Relaxed structures: Fm-3m LiF(100) on Fm-3m CeO2(111)

5 cells of LiF(100) on 3 of CeO2(111), with [001] along [10-1]; the film is strained by +0.5% and −3.3% in the plane and +1.3% along its normal. The learned potential PET-MAD placed the film on the substrate, for up to three pairs of terminations. DFT then relaxed up to 6 Å on each side of the interface, with the rest of the substrate held and the rest of the film rigid, and the same atoms of each slab alone.

The interface (18 Ce, 45 F, 45 Li and 36 O atoms), relaxed in r2SCAN+rVV10:
144
Lattice="3.8341 0 0 -1.917 9.9612 0 0 0 50.4" pbc="T T F"
O 0.004 0.002 7.412
O 1.921 3.322 7.412
O 0.004 6.642 7.412
Ce 1.919 1.106 8.167
Ce 0.002 4.427 8.167
Ce 1.919 7.747 8.167
O 0.002 2.215 8.966
O 1.919 5.535 8.966
O 0.002 8.855 8.966
O 1.918 1.107 10.487
O 0.001 4.428 10.487
O 1.918 7.748 10.487
Ce -0.002 2.216 11.283
Ce 1.915 5.536 11.283
Ce -0.002 8.856 11.283
O 0 0 12.057
O 1.917 3.32 12.057
O 0 6.641 12.057
O 0 2.214 13.62
O 1.917 5.534 13.62
O 0 8.854 13.62
Ce 0 0 14.402
Ce 1.917 3.32 14.402
Ce 0 6.641 14.402
O 1.917 1.107 15.185
O 0 4.427 15.185
O 1.917 7.748 15.185
O 0 0 16.75
O 1.917 3.32 16.75
O 0 6.641 16.75
Ce 1.917 1.107 17.533
Ce 0 4.427 17.533
Ce 1.917 7.748 17.533
O 0 2.214 18.315
O 1.917 5.534 18.315
O 0 8.854 18.315
O 1.917 1.102 19.875
O -0.001 4.438 19.875
O 1.917 7.739 19.872
Ce 0 2.215 20.65
Ce 1.916 5.534 20.662
Ce -0.001 8.849 20.657
O 1.916 3.326 21.438
O 1.917 9.939 21.443
O -0.001 6.651 21.471
O -0.001 2.166 22.943
O 1.915 5.529 22.993
O 0 8.894 22.999
Ce 0 0.019 23.74
Ce 1.915 3.319 23.77
Ce -0.003 6.633 23.788
O -0.003 4.351 24.474
O 1.918 7.729 24.481
O 1.915 1.163 24.56
F 1.911 3.843 26.494
Li -0.005 3.951 26.487
F -0.006 6.127 26.529
Li 1.911 1.677 26.561
F -0.007 1.787 26.787
Li 1.911 6.09 26.829
F -0.008 9.802 27.03
Li -0.009 7.956 27.089
F 1.909 7.955 27.15
Li 1.908 9.838 27.163
F -0.007 3.938 28.712
Li 1.91 3.867 28.737
Li -0.007 1.97 28.761
F 1.91 5.847 28.802
F 1.91 1.941 28.886
Li -0.007 5.862 28.936
F -0.008 7.842 29.019
Li 1.909 7.878 29.015
Li -0.008 9.933 28.989
F 1.91 9.912 29.024
F -0.007 1.948 30.923
Li 1.909 1.94 30.886
Li -0.008 3.884 30.909
F 1.91 3.916 30.883
F -0.007 5.862 30.908
Li 1.91 5.862 30.93
Li -0.007 7.887 30.959
F 1.909 7.858 30.96
F -0.007 9.89 30.959
Li 1.909 9.923 30.956
Li -0.007 1.912 32.942
F 1.91 1.912 32.942
F -0.007 3.904 32.942
Li 1.91 3.904 32.942
Li -0.007 5.896 32.942
F 1.91 5.896 32.942
F -0.007 7.888 32.942
Li 1.91 7.888 32.942
Li -0.007 9.88 32.942
F 1.91 9.88 32.942
F -0.007 1.912 34.95
Li 1.91 1.912 34.95
Li -0.007 3.904 34.95
F 1.91 3.904 34.95
F -0.007 5.896 34.95
Li 1.91 5.896 34.95
Li -0.007 7.888 34.95
F 1.91 7.888 34.95
F -0.007 9.88 34.95
Li 1.91 9.88 34.95
Li -0.007 1.912 36.959
F 1.91 1.912 36.959
F -0.007 3.904 36.959
Li 1.91 3.904 36.959
Li -0.007 5.896 36.959
F 1.91 5.896 36.959
F -0.007 7.888 36.959
Li 1.91 7.888 36.959
Li -0.007 9.88 36.959
F 1.91 9.88 36.959
F -0.007 1.912 38.967
Li 1.91 1.912 38.967
Li -0.007 3.904 38.967
F 1.91 3.904 38.967
F -0.007 5.896 38.967
Li 1.91 5.896 38.967
Li -0.007 7.888 38.967
F 1.91 7.888 38.967
F -0.007 9.88 38.967
Li 1.91 9.88 38.967
Li -0.005 1.913 40.987
F 1.912 1.911 40.979
F -0.006 3.903 40.979
Li 1.912 3.905 40.987
Li -0.005 5.897 40.987
F 1.912 5.896 40.979
F -0.006 7.888 40.979
Li 1.912 7.89 40.987
Li -0.005 9.882 40.987
F 1.912 9.88 40.979
Li 1.913 1.91 42.942
Li -0.004 3.902 42.942
Li 1.913 5.894 42.942
Li -0.004 7.886 42.942
Li 1.913 9.879 42.942
F -0.004 1.912 43.024
F 1.913 3.904 43.024
F -0.004 5.896 43.024
F 1.913 7.888 43.024
F -0.004 9.88 43.024

The strained slab of Fm-3m LiF(100) alone (45 F and 45 Li atoms), relaxed in r2SCAN+rVV10:
90
Lattice="3.8341 0 0 -1.917 9.9612 0 0 0 30.24" pbc="T T F"
F -0.006 1.904 7.06
Li 1.912 1.902 7.12
Li -0.006 3.895 7.12
F 1.911 3.896 7.06
F -0.006 5.889 7.061
Li 1.911 5.887 7.121
Li -0.006 7.875 7.118
F 1.911 7.88 7.06
F -0.006 9.872 7.06
Li 1.912 9.871 7.119
Li -0.007 1.903 9.081
F 1.911 1.904 9.092
F -0.006 3.896 9.093
Li 1.91 3.896 9.081
Li -0.007 5.888 9.083
F 1.911 5.889 9.093
F -0.007 7.881 9.093
Li 1.91 7.881 9.082
Li -0.006 9.872 9.08
F 1.911 9.873 9.092
F -0.007 1.905 11.103
Li 1.91 1.904 11.103
Li -0.008 3.896 11.103
F 1.91 3.897 11.103
F -0.007 5.89 11.103
Li 1.91 5.888 11.103
Li -0.007 7.881 11.102
F 1.91 7.882 11.103
F -0.007 9.875 11.103
Li 1.909 9.873 11.104
Li -0.008 1.907 13.114
F 1.909 1.907 13.114
F -0.008 3.899 13.114
Li 1.909 3.899 13.114
Li -0.008 5.891 13.114
F 1.909 5.891 13.114
F -0.008 7.883 13.114
Li 1.909 7.883 13.114
Li -0.008 9.876 13.114
F 1.909 9.876 13.114
F -0.008 1.907 15.122
Li 1.909 1.907 15.122
Li -0.008 3.899 15.122
F 1.909 3.899 15.122
F -0.008 5.891 15.122
Li 1.909 5.891 15.122
Li -0.008 7.883 15.122
F 1.909 7.883 15.122
F -0.008 9.876 15.122
Li 1.909 9.876 15.122
Li -0.008 1.907 17.131
F 1.909 1.907 17.131
F -0.008 3.899 17.131
Li 1.909 3.899 17.131
Li -0.008 5.891 17.131
F 1.909 5.891 17.131
F -0.008 7.883 17.131
Li 1.909 7.883 17.131
Li -0.008 9.876 17.131
F 1.909 9.876 17.131
F -0.008 1.907 19.139
Li 1.909 1.907 19.139
Li -0.008 3.899 19.139
F 1.909 3.899 19.139
F -0.008 5.891 19.139
Li 1.909 5.891 19.139
Li -0.008 7.883 19.139
F 1.909 7.883 19.139
F -0.008 9.876 19.139
Li 1.909 9.876 19.139
Li -0.006 1.908 21.158
F 1.911 1.906 21.151
F -0.006 3.898 21.151
Li 1.911 3.9 21.158
Li -0.006 5.893 21.158
F 1.911 5.891 21.151
F -0.006 7.883 21.151
Li 1.911 7.885 21.158
Li -0.006 9.877 21.158
F 1.911 9.875 21.151
Li 1.912 1.905 23.113
Li -0.005 3.897 23.113
Li 1.912 5.889 23.113
Li -0.005 7.881 23.113
Li 1.912 9.874 23.113
F -0.005 1.907 23.195
F 1.912 3.899 23.195
F -0.005 5.891 23.195
F 1.912 7.883 23.195
F -0.005 9.876 23.195
